Relaxed structures from a DFT study of Sr in place of Hf paired with a vacancy of O at the 180° domain wall on (010) in polar orthorhombic (Pca21) HfO2

They can include metastable forms and reference structures, such as a clean host or a free molecule. Learned potentials proposed many of the starting structures, and made any amorphous part.

The defect with the wall at one place (Hf55O111Sr), relaxed in r2SCAN+rVV10:
167
Lattice="5.0433 5.2312 0 -5.0433 5.2312 0 0.0001 0.0002 35.0619" pbc="T T T"
O -1.202 1.369 0.234
O -3.724 6.476 0.236
O 1.319 6.476 0.236
O -1.202 6.601 0.234
Hf 0.099 2.798 1.142
Hf -2.423 5.052 1.144
Hf 2.62 5.052 1.144
Hf 0.099 8.029 1.142
O -3.07 3.284 2.104
O 1.973 3.284 2.104
O -0.547 4.57 2.104
O -0.547 9.801 2.104
O -0.535 1.957 2.879
O -3.055 5.9 2.88
O 1.988 5.901 2.88
O -0.535 7.189 2.88
Hf 0.118 0.183 3.821
Hf 0.118 5.415 3.821
Hf -2.403 7.677 3.823
Hf 2.64 7.678 3.823
O -1.15 3.862 4.777
O -3.671 4.003 4.776
O 1.372 4.004 4.775
O -1.151 9.093 4.775
O -1.145 1.242 5.199
O -1.144 6.474 5.202
O -3.667 6.624 5.2
O 1.376 6.623 5.201
Hf 0.112 2.8 6.135
Hf -2.411 5.071 6.138
Hf 2.633 5.07 6.136
Hf 0.111 8.031 6.136
O -3.092 3.314 7.12
O 1.952 3.314 7.118
O -0.568 4.559 7.122
O -0.569 9.792 7.115
O -0.567 1.947 7.848
O -3.081 5.925 7.853
O 1.955 5.929 7.852
O -0.562 7.185 7.856
Hf 0.113 0.188 8.812
Hf 0.114 5.422 8.815
Hf -2.408 7.698 8.818
Hf 2.637 7.686 8.813
O -1.148 3.858 9.779
O -3.672 4.013 9.782
O 1.371 4.031 9.774
O -1.154 9.1 9.776
O -1.146 1.244 10.183
O -1.143 6.479 10.199
O -3.671 6.64 10.176
O 1.38 6.642 10.203
Hf 0.108 2.802 11.132
Hf -2.408 5.072 11.123
Hf 2.629 5.095 11.149
Hf 0.112 8.045 11.138
O 1.943 3.33 12.093
O -0.581 4.562 12.141
O -0.588 9.795 12.111
O -3.114 3.335 12.16
O -0.614 1.965 12.828
O -3.099 5.952 12.789
O 1.958 5.933 12.897
O -0.542 7.184 12.862
Hf 0.126 0.213 13.795
Hf 0.102 5.422 13.83
Hf -2.398 7.696 13.767
Hf 2.629 7.716 13.86
O 1.379 3.946 14.762
O -1.133 9.157 14.796
O -1.142 3.911 14.885
O -3.658 4.055 14.863
O 1.33 1.474 15.032
O -1.106 1.27 15.174
O -1.239 6.421 15.153
O 1.33 6.666 15.236
Hf 0.208 2.865 16.128
Hf 2.656 5.138 16.137
Hf -2.497 5.093 16.243
Hf -0.057 7.965 16.203
O 1.057 4.42 17.197
O 3.554 3.742 17.328
O -3.498 6.703 17.448
O 1.31 8.859 17.386
O -1.286 3.921 17.485
O 3.101 6.439 17.621
O -0.698 6.638 17.694
Sr -0.004 0.073 18.734
Hf -2.407 2.651 18.923
Hf 0.087 5.146 18.885
Hf -2.263 7.608 18.945
O 1.497 3.955 19.815
O -1.039 3.794 19.946
O -3.566 3.972 20.024
O 1.305 6.556 19.95
O -1.122 8.873 20.055
O -1.145 6.349 20.196
O -3.579 6.629 20.293
O -1.256 1.386 20.377
Hf 2.732 5.026 21.229
Hf 0.18 2.705 21.289
Hf -2.393 5.066 21.303
Hf 0.227 7.933 21.259
O -0.522 4.531 22.22
O -0.504 9.781 22.225
O -3.049 3.268 22.28
O 1.985 3.299 22.259
O 1.944 5.923 22.892
O -0.512 1.928 23.034
O -3.074 5.888 23.009
O -0.574 7.139 22.953
Hf 0.121 5.383 23.919
Hf -2.407 7.659 23.945
Hf 0.122 0.147 23.955
Hf 2.655 7.641 23.957
O -3.695 3.841 24.887
O 1.344 3.858 24.877
O -1.177 3.962 24.871
O -1.179 9.185 24.872
O -1.146 1.211 25.344
O -1.14 6.456 25.319
O -3.666 6.587 25.341
O 1.38 6.571 25.303
Hf 0.072 2.78 26.239
Hf -2.447 5.037 26.24
Hf 2.592 5.027 26.249
Hf 0.074 8.001 26.237
O -1.805 3.262 27.2
O -4.33 4.549 27.203
O 0.715 4.548 27.206
O -1.803 8.491 27.201
O 0.698 1.938 27.981
O -1.819 5.882 27.977
O 3.218 5.878 27.985
O 0.708 7.162 27.971
Hf 0.046 0.163 28.918
Hf 0.047 5.395 28.922
Hf -2.477 7.656 28.922
Hf 2.57 7.657 28.921
O 1.312 3.846 29.869
O -1.211 3.979 29.868
O 3.833 3.978 29.868
O 1.312 9.075 29.868
O -1.215 1.365 30.305
O -3.737 6.461 30.303
O 1.305 6.462 30.302
O -1.215 6.596 30.302
Hf 0.043 2.783 31.231
Hf -2.478 5.046 31.232
Hf 2.565 5.046 31.232
Hf 0.043 8.015 31.23
O -1.828 3.275 32.192
O -4.351 4.559 32.191
O 0.692 4.559 32.191
O -1.828 8.506 32.192
O 0.696 1.95 32.97
O -1.828 5.888 32.97
O 3.215 5.887 32.971
O 0.696 7.181 32.97
Hf 0.051 0.178 33.91
Hf 0.051 5.409 33.91
Hf -2.47 7.663 33.912
Hf 2.573 7.663 33.912
O -1.173 3.863 34.838
O -3.693 3.982 34.836
O 1.35 3.982 34.836
O -1.173 9.094 34.838
